Relaxed surfaces of ThTb6Se8 (Cmcm)

Miller indices refer to the conventional cell with roughly a = 4.1 Å, b = 13.4 Å, c = 27.4 Å. A slab's termination, or an adsorbate's site, needn't be the most stable one. Unless it was free, the lattice is the bulk crystal's, which may come from another functional.

A (001) slab (16 Se, 12 Tb and 2 Th atoms), relaxed in r2SCAN with the first 20 atoms held:
30
Lattice="4.0524 0 0 2.0262 6.7334 0 0 0 41.4457" pbc="T T F"
Tb 4.052 1.182 12.162
Se 2.026 3.064 12.953
Tb 4.052 4.911 13.834
Se 0 0 14.698
Tb 2.026 1.822 15.561
Se 4.052 3.67 16.443
Tb 2.026 5.552 17.233
Se 2.026 0.563 18.294
Tb 4.052 2.468 19.028
Se 2.026 4.327 19.86
Se 4.052 1.143 21.585
Th 4.052 5.714 21.585
Se 2.026 4.327 23.31
Tb 4.052 2.468 24.143
Se 2.026 0.563 24.877
Tb 2.026 5.552 25.938
Se 4.052 3.67 26.728
Tb 2.026 1.822 27.61
Se 0 0 28.473
Tb 4.052 4.911 29.336
Se 2.026 5.535 7.654
Th 2.026 0.529 8.743
Se 4.052 2.524 9.447
Tb 2.026 4.307 10.285
Se 4.052 6.075 11.314
Se 2.026 3.037 30.195
Tb 4.052 1.188 31.116
Se 4.052 6.114 32.046
Tb 2.026 4.151 32.706
Se 4.052 2.515 33.636

A (001) slab (16 Se, 12 Tb and 2 Th atoms), relaxed in r2SCAN with the first 15 atoms held:
30
Lattice="4.0524 0 0 2.0262 6.7334 0 0 0 41.4457" pbc="T T F"
Se 4.052 2.515 6.56
Tb 2.026 4.151 7.489
Se 4.052 6.114 8.15
Tb 4.052 1.188 9.08
Se 2.026 3.037 10.001
Tb 4.052 4.911 10.859
Se 0 0 11.723
Tb 2.026 1.822 12.586
Se 4.052 3.67 13.468
Tb 2.026 5.552 14.258
Se 2.026 0.563 15.319
Tb 4.052 2.468 16.053
Se 2.026 4.327 16.885
Se 4.052 1.143 18.61
Th 4.052 5.714 18.61
Se 2.026 4.322 20.321
Tb 4.052 2.481 21.177
Se 2.026 0.542 21.869
Tb 2.026 5.529 22.952
Se 4.052 3.667 23.745
Tb 2.026 1.804 24.556
Se 4.052 0.049 25.567
Tb 4.052 4.882 26.298
Se 2.026 3.023 27.247
Tb 4.052 1.218 28.319
Se 4.052 6.016 28.878
Tb 2.026 4.296 29.961
Se 4.052 2.563 30.931
Th 2.026 0.506 31.475
Se 2.026 5.525 32.582

A (001) slab with H added as an adsorbate (1 H, 32 Se, 24 Tb and 4 Th atoms), relaxed in r2SCAN with the first 30 atoms held:
61
Lattice="2.0262 6.7334 0 -8.1049 0 0 0 0 41.4457" pbc="T T F"
Se -4.052 2.515 6.56
Se 0 2.515 6.56
Tb -6.079 4.151 7.489
Tb -2.026 4.151 7.489
Se -4.052 6.114 8.15
Se 0 6.114 8.15
Tb -4.052 1.188 9.08
Tb 0 1.188 9.08
Se -6.079 3.037 10.001
Se -2.026 3.037 10.001
Tb -4.052 4.911 10.859
Tb 0 4.911 10.859
Se -4.052 0 11.723
Se 0 0 11.723
Tb -6.079 1.822 12.586
Tb -2.026 1.822 12.586
Se -4.052 3.67 13.468
Se 0 3.67 13.468
Tb -6.079 5.552 14.258
Tb -2.026 5.552 14.258
Se -6.079 0.563 15.319
Se -2.026 0.563 15.319
Tb -4.052 2.468 16.053
Tb 0 2.468 16.053
Se -6.079 4.327 16.885
Se -2.026 4.327 16.885
Se -4.052 1.143 18.61
Se 0 1.143 18.61
Th -4.052 5.714 18.61
Th 0 5.714 18.61
Se -6.08 4.312 20.327
Se -2.026 4.305 20.316
Tb -4.051 2.464 21.175
Tb -0.003 2.466 21.178
Se -2.028 0.534 21.847
Se -6.08 0.535 21.852
Tb -6.083 5.549 22.947
Tb -2.029 5.538 22.935
Se -4.058 3.667 23.764
Se -0.003 3.669 23.775
Tb -6.084 1.77 24.56
Tb -2.032 1.758 24.555
Se -4.062 0.012 25.505
Se -0.001 0.012 25.528
Tb -4.045 4.918 26.355
Tb -0.018 4.935 26.37
Se -6.083 3.028 27.225
Se -2.038 3.013 27.195
Tb -4.05 1.125 28.134
Tb -0.018 1.19 28.155
Se -4.084 6.065 28.994
Se 0.02 6.088 28.992
Tb -6.139 4.268 29.926
Tb -1.978 4.262 29.852
Se -4.07 2.543 30.599
Se 0.013 2.365 30.842
Th -5.858 0.466 31.694
Th -2.246 0.498 31.69
Se -2.024 5.105 32.519
Se -6.088 5.549 32.499
H -4.056 1.122 32.92

A (001) slab with H added as an adsorbate (1 H, 32 Se, 24 Tb and 4 Th atoms), relaxed in r2SCAN with the first 30 atoms held:
61
Lattice="2.0262 6.7334 0 -8.1049 0 0 0 0 41.4457" pbc="T T F"
Se -4.052 2.515 6.56
Se 0 2.515 6.56
Tb -6.079 4.151 7.489
Tb -2.026 4.151 7.489
Se -4.052 6.114 8.15
Se 0 6.114 8.15
Tb -4.052 1.188 9.08
Tb 0 1.188 9.08
Se -6.079 3.037 10.001
Se -2.026 3.037 10.001
Tb -4.052 4.911 10.859
Tb 0 4.911 10.859
Se -4.052 0 11.723
Se 0 0 11.723
Tb -6.079 1.822 12.586
Tb -2.026 1.822 12.586
Se -4.052 3.67 13.468
Se 0 3.67 13.468
Tb -6.079 5.552 14.258
Tb -2.026 5.552 14.258
Se -6.079 0.563 15.319
Se -2.026 0.563 15.319
Tb -4.052 2.468 16.053
Tb 0 2.468 16.053
Se -6.079 4.327 16.885
Se -2.026 4.327 16.885
Se -4.052 1.143 18.61
Se 0 1.143 18.61
Th -4.052 5.714 18.61
Th 0 5.714 18.61
Se -6.083 4.331 20.331
Se -2.022 4.329 20.327
Tb -4.051 2.478 21.183
Tb -0.002 2.482 21.169
Se -6.082 0.566 21.886
Se -2.022 0.551 21.91
Tb -6.048 5.543 22.967
Tb -2.058 5.529 22.963
Se -4.063 3.657 23.717
Se 0.011 3.674 23.764
Tb -6.039 1.814 24.61
Tb -2.066 1.843 24.59
Se -4.044 0.032 25.543
Se -0.014 0.07 25.577
Tb -4.05 4.852 26.231
Tb -0.01 4.911 26.361
Se -6.083 3.045 27.327
Se -2.028 3.079 27.292
Tb -3.961 1.205 28.215
Tb -0.109 1.208 28.339
Se -4.047 6.145 28.729
Se -0.037 5.937 28.966
Tb -2.175 4.309 30.1
Tb -5.974 4.373 30.125
Se -4.109 2.336 30.883
Se 0.029 2.55 30.937
H -4.091 4.975 31.005
Th -6.142 0.308 31.575
Th -1.978 0.433 31.555
Se -1.962 5.504 32.737
Se -6.161 5.52 32.883

A (001) slab with H added as an adsorbate (1 H, 32 Se, 24 Tb and 4 Th atoms), relaxed in r2SCAN with the first 30 atoms held:
61
Lattice="2.0262 6.7334 0 -8.1049 0 0 0 0 41.4457" pbc="T T F"
Se -4.052 2.515 6.56
Se 0 2.515 6.56
Tb -6.079 4.151 7.489
Tb -2.026 4.151 7.489
Se -4.052 6.114 8.15
Se 0 6.114 8.15
Tb -4.052 1.188 9.08
Tb 0 1.188 9.08
Se -6.079 3.037 10.001
Se -2.026 3.037 10.001
Tb -4.052 4.911 10.859
Tb 0 4.911 10.859
Se -4.052 0 11.723
Se 0 0 11.723
Tb -6.079 1.822 12.586
Tb -2.026 1.822 12.586
Se -4.052 3.67 13.468
Se 0 3.67 13.468
Tb -6.079 5.552 14.258
Tb -2.026 5.552 14.258
Se -6.079 0.563 15.319
Se -2.026 0.563 15.319
Tb -4.052 2.468 16.053
Tb 0 2.468 16.053
Se -6.079 4.327 16.885
Se -2.026 4.327 16.885
Se -4.052 1.143 18.61
Se 0 1.143 18.61
Th -4.052 5.714 18.61
Th 0 5.714 18.61
Se -6.082 4.312 20.323
Se -2.022 4.312 20.319
Tb -4.049 2.47 21.182
Tb -0.001 2.464 21.172
Se -6.078 0.535 21.852
Se -2.025 0.529 21.863
Tb -6.061 5.534 22.947
Tb -2.044 5.528 22.946
Se -4.054 3.651 23.751
Se 0 3.667 23.771
Tb -6.07 1.77 24.564
Tb -2.038 1.772 24.561
Se -4.054 0.014 25.539
Se -0.001 0.019 25.534
Tb -4.054 4.892 26.303
Tb 0.001 4.916 26.373
Se -6.073 3.003 27.233
Se -2.034 3.034 27.213
Tb -4.004 1.178 28.201
Tb -0.051 1.181 28.187
Se 0.002 6.025 28.934
Se -4.056 6.073 28.952
Tb -6.095 4.262 29.913
Tb -2.01 4.253 29.896
Se -4.065 2.498 30.816
Se 0.012 2.479 30.818
Th -2.031 0.482 31.514
Th -6.074 0.554 31.828
Se -6.119 5.442 32.527
Se -1.989 5.415 32.517
H -6.011 1.522 33.674

A (001) slab (32 Se, 24 Tb and 4 Th atoms), relaxed in r2SCAN with the first 30 atoms held:
60
Lattice="2.0262 6.7334 0 -8.1049 0 0 0 0 41.4457" pbc="T T F"
Se -4.052 2.515 6.56
Se 0 2.515 6.56
Tb -6.079 4.151 7.489
Tb -2.026 4.151 7.489
Se -4.052 6.114 8.15
Se 0 6.114 8.15
Tb -4.052 1.188 9.08
Tb 0 1.188 9.08
Se -6.079 3.037 10.001
Se -2.026 3.037 10.001
Tb -4.052 4.911 10.859
Tb 0 4.911 10.859
Se -4.052 0 11.723
Se 0 0 11.723
Tb -6.079 1.822 12.586
Tb -2.026 1.822 12.586
Se -4.052 3.67 13.468
Se 0 3.67 13.468
Tb -6.079 5.552 14.258
Tb -2.026 5.552 14.258
Se -6.079 0.563 15.319
Se -2.026 0.563 15.319
Tb -4.052 2.468 16.053
Tb 0 2.468 16.053
Se -6.079 4.327 16.885
Se -2.026 4.327 16.885
Se -4.052 1.143 18.61
Se 0 1.143 18.61
Th -4.052 5.714 18.61
Th 0 5.714 18.61
Se -6.079 4.315 20.32
Se -2.026 4.316 20.319
Tb -4.051 2.472 21.178
Tb -0.001 2.472 21.18
Se -6.078 0.535 21.859
Se -2.027 0.535 21.856
Tb -6.083 5.535 22.949
Tb -2.025 5.534 22.949
Se -4.054 3.667 23.742
Se -0.003 3.667 23.742
Tb -6.085 1.798 24.548
Tb -2.027 1.794 24.547
Se -0.004 0.049 25.558
Se -4.058 0.053 25.563
Tb -4.057 4.889 26.296
Tb -0.005 4.888 26.293
Se -6.082 3.029 27.231
Se -2.035 3.03 27.233
Tb -4.061 1.228 28.31
Tb -0.006 1.231 28.288
Se -4.063 6.028 28.874
Se -0.002 6.028 28.872
Tb -6.087 4.292 29.941
Tb -2.033 4.302 29.944
Se -4.058 2.579 30.922
Se -0.011 2.563 30.906
Th -6.079 0.519 31.468
Th -2.047 0.516 31.467
Se -6.091 5.538 32.556
Se -2.039 5.53 32.574
